Relaxed structures: amorphous Si37P27B21Al15 oxide

A learned potential made each cell by melting and quenching, and DFT then relaxed it at 0 K.

A cell of the glass, with its volume free (Al5B8O68P9Si13), relaxed in r2SCAN+rVV10:
103
Lattice="11.0219 0 0 0 11.0219 0 0 0 11.0219" pbc="T T T"
O 7.723 3.575 0.05
Si 4.655 0.964 0.324
Al 10.679 7.823 0.375
O 4.257 7.955 0.403
O 5.962 5.581 0.506
O 4.95 10.421 0.455
O 4.085 3.511 0.641
Al 4.386 6.301 0.641
O 1.564 2.273 0.847
O 0.807 6.674 0.987
O 8.263 1.132 1.105
Si 7.027 4.572 1.12
Si 4.215 9.259 1.26
O 8.264 5.602 1.629
O 2.666 9.717 1.604
B 9.491 1.217 1.686
O 9.451 7.789 1.705
O 4.281 1.541 1.837
O 10.12 2.424 1.789
B 4.018 2.864 1.824
O 0.815 4.448 1.887
B 0.752 5.794 1.962
O 10.147 0.071 2.069
Si 0.642 2.854 2.064
O 7.013 7.796 2.052
O 6.45 3.71 2.345
O 3.838 5.926 2.312
P 8.324 6.99 2.264
O 0.45 9.184 2.475
O 4.906 9.14 2.733
P 1.941 9.246 2.898
B 10.433 10.044 2.851
O 3.619 3.519 3.005
O 0.612 6.288 3.322
Si 6.32 8.708 3.273
P 3.898 4.983 3.47
O 1.018 2.398 3.589
O 2.497 8.08 3.559
O 7.219 9.988 3.613
O 8.442 6.773 3.8
O 1.952 10.567 3.773
O 9.8 9.731 4.015
Al 6.391 3.623 4.082
O 5.158 4.994 4.294
O 8.608 1.007 4.376
O 2.705 5.33 4.462
O 6.351 7.702 4.541
Si 8.447 10.454 4.546
O 8.042 3.598 4.622
P 1.148 5.615 4.57
B 7.418 6.868 4.806
O 0.449 4.367 4.945
O 5.648 2.412 5.088
Si 0.693 2.545 5.238
P 2.023 10.818 5.328
Si 8.658 2.324 5.366
O 0.957 0.851 5.542
O 3.43 0.27 5.607
O 0.977 6.664 5.707
O 10.186 2.5 5.8
O 7.549 6.202 5.925
O 1.688 9.531 6.057
O 8.237 9.884 6.081
O 1.773 2.945 6.453
O 7.717 1.831 6.62
Si 6.115 2.18 6.606
O 5.8 9.869 6.591
Al 4.359 10.819 7.048
P 7.164 9.649 7.194
P 1.063 6.629 7.31
O 6.185 3.678 7.365
O 5.141 1.284 7.49
O 3.77 4.234 7.454
Al 7.186 6.522 7.578
B 2.016 9.33 7.572
O 1.546 5.249 7.706
O 2.018 7.703 7.684
Si 2.209 3.749 7.754
O 10.634 6.751 7.799
O 7.316 8.262 7.76
O 3.252 9.842 7.914
P 5.131 4.458 8.132
O 5.595 5.898 8.124
O 0.876 9.717 8.272
O 7.39 10.679 8.316
O 8.423 5.777 8.515
B 8.496 0.258 8.961
O 9.634 10.593 8.986
P 9.826 5.93 9.086
O 2.038 3.014 9.178
O 10.545 4.702 9.402
O 8.295 1.465 9.547
O 4.996 3.809 9.523
Si 0.136 10.338 9.525
O 0.768 0.777 9.893
O 9.77 7.043 10.119
Si 1.898 1.817 10.328
O 3.385 1.17 10.367
O 3.493 5.429 10.436
B 4.132 4.269 10.535
O 6.017 1.607 10.819
O 0.089 9.363 10.789
Si 7.577 1.971 10.9

A cell of the glass, with its volume free (Al5B7O69P10Si13), relaxed in r2SCAN+rVV10:
104
Lattice="11.2289 0 0 0 11.2289 0 0 0 11.2289" pbc="T T T"
O 1.908 0.11 0.158
O 2.274 2.491 0.228
O 8.363 10.49 0.195
Si 8.374 0.87 0.339
P 2.238 3.978 0.353
O 6.84 1.415 0.504
O 3.596 4.613 0.707
Si 7.833 9.07 0.754
O 4.294 1.309 0.893
Si 3.848 6.266 0.938
O 2.355 6.904 0.933
O 1.217 9.083 0.988
O 6.252 9.092 0.968
Si 2.751 1.034 1.281
O 1.171 4.415 1.392
O 9.278 1.418 1.501
Si 5.692 1.591 1.6
O 10.866 7.668 1.903
Si 1.363 7.641 2.02
O 5.707 3.154 2.197
O 8.667 8.854 2.233
O 2.98 10.925 2.334
O 4.465 6.308 2.42
O 2.217 1.967 2.595
O 8.814 6.365 2.59
P 9.542 7.676 2.622
B 1.189 4.919 2.703
O 5.831 0.68 2.914
O 1.196 6.2 3.019
Al 9.333 1.971 3.128
O 2.19 8.475 3.185
O 11.089 1.77 3.374
O 9.063 3.632 3.361
Si 2.9 9.883 3.509
P 1.181 2.386 3.621
B 4.825 6.787 3.63
O 5.905 7.745 3.621
P 5.736 3.591 3.695
O 1.233 3.935 3.68
Al 8.326 5.071 3.73
O 6.554 4.891 3.792
O 8.344 0.907 4.081
O 4.291 3.857 4.147
O 9.947 7.984 4.149
O 6.854 10.051 4.055
O 4.374 9.585 4.184
Si 6.777 0.693 4.258
P 5.792 9.064 4.41
O 6.395 2.515 4.532
O 4.213 6.509 4.781
O 2.092 10.561 4.763
O 1.657 1.954 5.024
O 8.778 6.014 5.205
Al 3.762 4.98 5.432
P 9.365 7.354 5.463
O 6.109 0.456 5.771
O 11.046 4.198 5.886
O 5.967 8.711 5.929
O 8.342 8.357 5.956
O 0.606 9.255 6.132
O 10.515 1.278 6.269
O 2.246 4.873 6.28
P 1.961 10.109 6.25
Si 0.864 1.589 6.424
O 10.529 7.302 6.459
B 7.181 8.802 6.596
O 4.921 4.517 6.674
P 0.935 4.288 6.824
B 0.292 8.181 6.923
O 3.084 9.422 6.852
O 1.543 0.211 6.971
O 8.247 1.106 7.014
B 9.467 1.689 7.069
Si 6.65 1.007 7.182
O 7.48 4.463 7.16
O 1.308 2.823 7.393
P 6.02 4.008 7.52
O 5.984 2.48 7.612
O 7.313 9.341 7.787
O 9.723 2.658 7.981
O 0.578 5.078 8.115
O 0.86 7.987 8.114
O 6.163 0.076 8.4
B 6.322 9.949 8.597
Si 7.691 5.101 8.746
O 8.346 6.526 8.75
O 6.026 4.73 8.916
B 0.457 8.734 9.223
O 5.684 9.222 9.474
Si 9.459 2.849 9.559
O 10.417 8.734 9.592
O 8.368 4.038 9.733
Si 0.28 4.879 9.711
O 1.478 9.507 9.786
Al 9.446 7.308 9.932
O 10.849 3.45 10.116
O 8.944 1.467 10.157
O 1.821 4.67 10.275
O 10.698 6.112 10.264
Al 5.089 8.655 10.969
O 4.756 6.94 11.069
O 8.361 7.814 11.159
O 3.515 9.434 11.215
P 2.06 9.803 11.187

A cell of the glass, with its volume free (Al6B7O66P9Si12), relaxed in r2SCAN+rVV10:
100
Lattice="11.0707 0 0 0 11.0707 0 0 0 11.0707" pbc="T T T"
P 2.031 2.183 0.252
Al 6.998 4.806 0.531
O 9.411 7.741 0.585
O 3.731 7.89 0.946
O 9.651 10.357 1.09
O 7.76 6.098 1.443
O 4.201 10.684 1.636
O 1.924 2.31 1.779
P 8.839 7.069 1.834
O 6.784 3.639 1.85
O 6.189 8.29 1.944
O 7.481 10.272 2.049
B 8.749 10.856 2.024
B 7.255 8.976 2.294
Al 4.608 8.028 2.453
O 9.966 6.318 2.575
O 9.02 3.886 2.846
O 8.374 8.175 2.782
O 9.116 0.678 2.952
O 0.539 4.346 2.973
P 7.533 3.585 3.147
O 4.295 6.422 3.114
P 3.987 10.756 3.139
Al 1.797 3.23 3.242
Si 10.195 4.887 3.368
O 2.389 10.832 3.389
O 4.224 9.283 3.61
O 3.134 4.264 3.704
O 4.643 0.794 3.832
O 7.407 2.267 3.847
O 7.098 4.731 4.096
P 3.788 5.529 4.205
Si 8.514 1.13 4.502
O 10.055 1.82 4.786
O 7.844 10.696 4.751
B 0.191 1.321 4.905
O 1.307 2.31 4.872
O 1.62 8.717 4.892
Si 1.909 10.307 4.857
O 10.073 5.055 4.97
O 0.519 0.032 5.136
O 4.968 5.095 5.093
O 2.8 6.321 5.086
B 6.353 5.208 5.161
O 6.538 8.601 5.235
B 0.074 5.391 5.756
Si 1.807 7.422 5.819
P 6.994 9.888 5.779
O 0.371 6.708 5.931
O 3.011 10.665 5.97
O 8.116 1.65 6.099
O 5.777 10.864 6.126
O 6.954 5.749 6.214
O 0.921 4.474 6.304
Si 1.635 3.036 6.412
O 3.246 3.119 6.379
Si 4.345 10.765 6.872
O 5.875 2.794 6.95
O 7.828 9.842 7.059
O 4.761 6.821 7.195
Si 7.354 2.203 7.341
O 2.394 7.802 7.273
Si 4.343 2.609 7.469
Si 6.26 6.313 7.602
O 1.097 2.294 7.717
O 4.14 1.029 7.776
O 4.4 9.448 7.804
Si 3.884 7.937 7.917
O 8.23 3.437 8.029
O 9.636 7.839 7.972
Al 8.172 8.716 8.327
O 9.431 5.503 8.35
O 6.983 7.466 8.386
O 7.207 1.1 8.54
O 6.107 5.002 8.516
B 10.053 6.76 8.591
O 4.054 3.512 8.797
P 9.018 4.211 9.096
Al 0.682 2.612 9.392
O 10.231 3.405 9.468
O 0.045 6.756 9.475
O 3.884 7.576 9.524
Si 5.333 4.106 9.609
O 8.375 9.465 9.891
O 6.169 2.747 10.023
P 6.851 1.318 10.066
B 0.524 7.884 10.078
O 10.984 9.078 10.244
O 5.747 0.294 10.34
O 8.228 4.56 10.337
O 3.239 9.794 10.413
O 1.805 3.497 10.538
O 0.931 1.319 10.64
O 1.76 7.734 10.673
P 3.175 8.307 10.701
O 8.007 1.337 10.957
O 3.405 1.612 11.002
O 5.382 4.954 10.966
Si 9.535 9.306 10.953
Al 4.198 0.076 11.061

A cell of the glass, with its volume free (Al4B7O65P9Si13), relaxed in r2SCAN+rVV10:
98
Lattice="11.0586 0 0 0 11.0586 0 0 0 11.0586" pbc="T T T"
O 3.237 2.989 0.14
P 2.18 11.003 0.338
O 4.628 8.911 0.466
O 9.989 9.918 0.541
B 3.26 8.505 0.587
P 1.817 2.777 0.783
O 9.439 6.728 1.068
O 2.472 9.775 1.14
O 1.951 1.176 1.249
O 8.922 1.933 1.44
O 3.072 7.465 1.549
O 9.255 4.507 1.85
B 8.774 5.78 1.924
O 1.859 3.565 2.053
Si 9.003 3.077 2.594
O 7.76 6.2 2.649
O 5.137 7.092 2.931
P 3.627 7.223 2.96
O 7.22 0.468 3.154
O 7.322 9.001 3.185
O 2.808 6.057 3.432
O 10.259 2.715 3.529
O 7.679 3.199 3.487
Al 2.379 4.37 3.525
Al 6.807 7.352 3.484
O 3.309 8.483 3.806
O 0.814 9.509 3.825
P 7.77 10.342 3.792
O 9.347 10.414 3.919
O 3.812 3.691 4.114
O 0.99 4.12 4.534
O 1.125 1.553 4.623
Si 10.446 9.436 4.623
P 0.292 2.748 4.667
B 7.212 2.884 4.731
O 9.819 7.964 4.698
Si 2.122 9.132 4.71
O 5.942 2.451 4.896
O 7.247 7.168 5.209
Si 4.528 3.027 5.337
O 7.405 10.209 5.352
O 2.79 10.398 5.437
O 4.654 6.492 5.538
O 9.351 5.32 5.836
O 1.624 8.042 5.825
O 7.946 3.065 5.872
B 6.162 10.033 5.944
O 3.622 1.886 6.032
O 10.539 2.895 6.002
Al 9.113 7.004 5.957
O 5.278 11.027 6.025
O 10.871 9.817 6.208
Si 3.718 0.312 6.288
B 6.922 7.899 6.322
Si 9.265 3.839 6.388
O 5.902 8.799 6.471
O 4.812 4.152 6.56
P 4.435 5.654 6.697
Si 0.535 8.52 6.945
O 2.94 5.709 7.178
O 7.931 7.769 7.251
O 10.279 7.621 7.354
O 3.418 0.091 7.885
O 9.249 3.856 8.004
O 5.258 6.139 7.959
O 1.396 8.502 8.316
B 2.465 5.178 8.365
Al 9.038 8.634 8.434
O 2.823 3.916 8.726
O 7.849 10.012 8.733
O 10.322 9.773 9.058
Si 4.238 0.561 9.163
O 4.662 2.112 9.204
O 1.736 5.956 9.179
O 7.349 5.252 9.272
O 5.589 10.731 9.279
Si 8.671 4.335 9.396
Si 5.852 5.792 9.446
Si 1.523 7.512 9.579
Si 3.919 3.426 9.794
O 8.864 7.583 9.85
P 6.97 10.403 9.878
O 9.908 0.926 10.147
O 4.956 4.616 10.101
O 9.81 5.298 10.117
O 8.297 3.034 10.257
O 5.762 7.116 10.35
O 2.715 8.139 10.399
P 10.469 10.53 10.364
O 1.011 10.836 10.396
O 3.373 0.269 10.498
O 0.179 7.343 10.538
O 7.42 0.578 10.68
P 9.822 6.754 10.655
O 6.795 9.214 10.825
O 0.692 2.923 10.931
B 5.664 8.357 10.909
Si 8.683 1.643 10.956

A cell of the glass, with its volume free (Al6B7O66P9Si12), relaxed in r2SCAN+rVV10:
100
Lattice="11.2492 0 0 0 11.2492 0 0 0 11.2492" pbc="T T T"
O 1.333 7.778 0.017
B 5.397 0.018 0.089
O 5.623 1.373 0.109
Al 2.37 4.197 0.057
P 9.252 6.85 0.445
O 1.126 5.252 0.575
O 1.709 10.275 0.679
Si 6.434 6.766 0.789
Si 0.845 6.697 1.107
O 4.762 10.684 1.088
O 5.51 5.53 1.346
O 8.008 6.471 1.27
O 5.98 8.147 1.324
O 3.464 4.083 1.445
O 10.45 6.847 1.392
O 10.683 9.941 1.374
O 9.361 1.737 1.528
B 0.706 10.337 1.624
Al 4.995 9.331 2.091
P 4.501 4.786 2.261
O 1.454 6.977 2.581
O 3.591 8.508 2.638
O 7.823 0.113 2.858
O 1.016 10.75 2.911
Si 9.033 1.233 3.007
O 5.277 3.842 3.12
O 3.819 5.876 3.175
Si 2.888 7.257 3.234
O 5.873 9.921 3.48
O 10.264 0.531 3.778
O 5.796 1.153 3.805
O 0.967 3.566 3.834
B 0.05 10.921 3.836
P 6.637 11.142 3.869
O 8.495 2.422 3.974
O 3.266 2.469 4.142
Al 5.025 2.589 4.434
P 1.991 3.041 4.718
O 2.617 7.523 4.848
O 0.176 10.129 5.002
O 6.712 3.42 5.132
B 7.893 2.598 5.189
O 7.261 10.934 5.231
O 6.798 7.899 5.474
O 1.403 1.949 5.722
O 4.85 4.527 5.654
B 6.251 4.573 5.712
O 2.486 4.169 5.779
B 3.599 4.892 6.043
O 4.824 1.892 6.161
O 7.096 5.499 6.157
O 8.139 2.008 6.346
O 9.032 7.004 6.349
P 2.35 7.181 6.306
P 7.497 7.02 6.398
O 0.927 6.73 6.486
P 10.997 10.298 6.481
Al 8.072 0.299 6.634
O 9.758 11.105 6.647
O 3.395 6.099 6.698
Al 10.573 7.253 7.112
O 10.898 8.948 7.104
Si 1.439 1.334 7.213
O 2.72 8.378 7.184
O 0.927 11.039 7.154
P 4.335 1.863 7.558
O 2.989 1.12 7.683
O 7.111 7.278 7.917
O 4.668 10.021 7.905
O 7.283 10.828 7.981
O 4.085 3.258 8.137
O 0.607 2.172 8.256
O 5.316 1.187 8.504
O 8.719 4.73 8.477
O 5.506 5.288 8.459
Si 3.683 8.875 8.467
O 10.501 6.57 8.695
Si 5.858 10.86 8.653
Si 5.953 6.752 8.937
O 4.623 7.668 8.937
P 9.858 5.272 9.203
Si 4.7 4.217 9.363
O 11.054 4.319 9.428
O 2.668 9.354 9.603
Si 0.279 2.772 9.743
O 0.02 9.673 9.958
O 3.47 4.85 10.119
O 5.798 10.532 10.214
O 5.75 3.431 10.264
O 10.297 1.971 10.359
O 6.522 6.668 10.434
O 1.595 2.801 10.631
Si 1.417 9.292 10.65
O 9.43 5.664 10.714
B 6.385 2.336 10.79
O 7.743 2.313 10.774
O 8.826 11.117 10.895
O 9.087 8.179 11.011
Al 9.907 9.789 11.056
Si 9.032 1.422 11.2

A cell of the glass, with its volume free (Al5B7O69P10Si13), relaxed in r2SCAN+rVV10:
104
Lattice="11.1463 0 0 0 11.1463 0 0 0 11.1463" pbc="T T T"
O 9.567 6.47 0.04
O 1.087 6.282 0.06
O 10.446 9.441 0.066
O 5.19 10.604 0.078
Al 3.879 9.425 0.338
O 3.28 5.443 0.38
O 2.505 2.092 0.505
P 8.207 7.067 0.508
Si 10.943 6.323 0.994
P 1.865 0.769 1.077
O 5.545 4.093 1.081
P 8.222 2.069 1.215
O 7.463 6.049 1.305
O 8.5 8.361 1.287
O 2.89 10.89 1.345
O 9.543 1.39 1.384
O 7.028 1.154 1.561
Si 10.047 8.956 1.554
O 3.835 8.412 1.769
O 8.154 3.402 1.918
O 10.76 4.992 1.861
O 10.917 7.641 1.92
Al 6.881 4.596 2.048
O 0.982 1.109 2.284
O 10.143 10.095 2.627
Al 10.48 0.637 2.724
B 6.472 0.892 2.869
O 4.868 6.45 2.89
B 0.073 4.442 3.025
O 5.546 11.13 3.038
O 1.402 4.112 3.092
P 3.798 7.726 3.097
O 3.712 4.258 3.407
O 2.554 7.081 3.547
O 7.84 7.156 3.619
O 6.198 4.592 3.682
P 4.838 5.23 3.839
O 7.022 1.681 3.862
O 10.314 4.218 4.001
B 2.411 4.267 3.971
O 9.662 1.226 4.113
O 4.604 8.557 4.106
Al 4.693 10.3 4.314
O 3.058 10.749 4.575
Si 8.293 1.585 4.849
P 7.945 7.744 4.933
O 7.647 9.271 4.995
O 2.295 4.386 5.316
O 4.554 5.653 5.284
O 0.833 0.542 5.538
Si 10.05 3.743 5.521
O 8.591 3.005 5.604
O 9.326 7.549 5.619
O 5.67 10.524 5.789
Si 2.091 10.689 5.827
O 7.932 0.417 5.938
O 6.905 7.039 5.946
O 0.047 2.726 6.02
O 1.498 9.208 6.174
P 7.107 10.266 6.207
B 0.08 1.391 6.252
Si 3.199 5.381 6.26
O 10.089 5.08 6.418
O 2.334 6.707 6.381
Si 9.841 6.595 6.85
O 2.86 0.143 7.117
Si 1.514 7.884 7.091
O 10.436 0.869 7.295
O 6.46 4.976 7.334
O 4.608 2.267 7.425
P 6.971 6.379 7.364
O 11.139 7.314 7.419
O 7.395 9.683 7.51
O 3.773 4.832 7.627
O 8.466 6.496 7.804
Si 3.628 1.171 8.065
Al 5.138 3.811 8.084
O 6.108 7.281 8.244
O 8.411 1.75 8.445
O 2.291 8.118 8.491
P 9.993 1.484 8.649
O 2.415 1.924 8.923
O 0.74 9.8 9.015
O 4.395 0.243 9.143
O 10.678 2.674 9.12
O 6.505 3.165 9.117
B 1.879 9.05 9.4
P 7.316 1.997 9.519
O 9.921 0.261 9.603
O 6.631 0.695 9.802
Si 5.826 7.226 9.877
B 5.34 0.095 10.102
O 4.134 3.474 10.053
O 5.506 5.639 10.083
Si 2.585 2.867 10.195
Si 11.131 10.501 10.242
O 1.644 4.177 10.318
O 7.4 7.439 10.416
O 4.798 8.207 10.45
O 2.383 9.274 10.592
O 8.097 2.401 10.823
B 2.017 5.301 11.01
O 0.863 0.43 11.074
Si 4.646 4.684 11.071
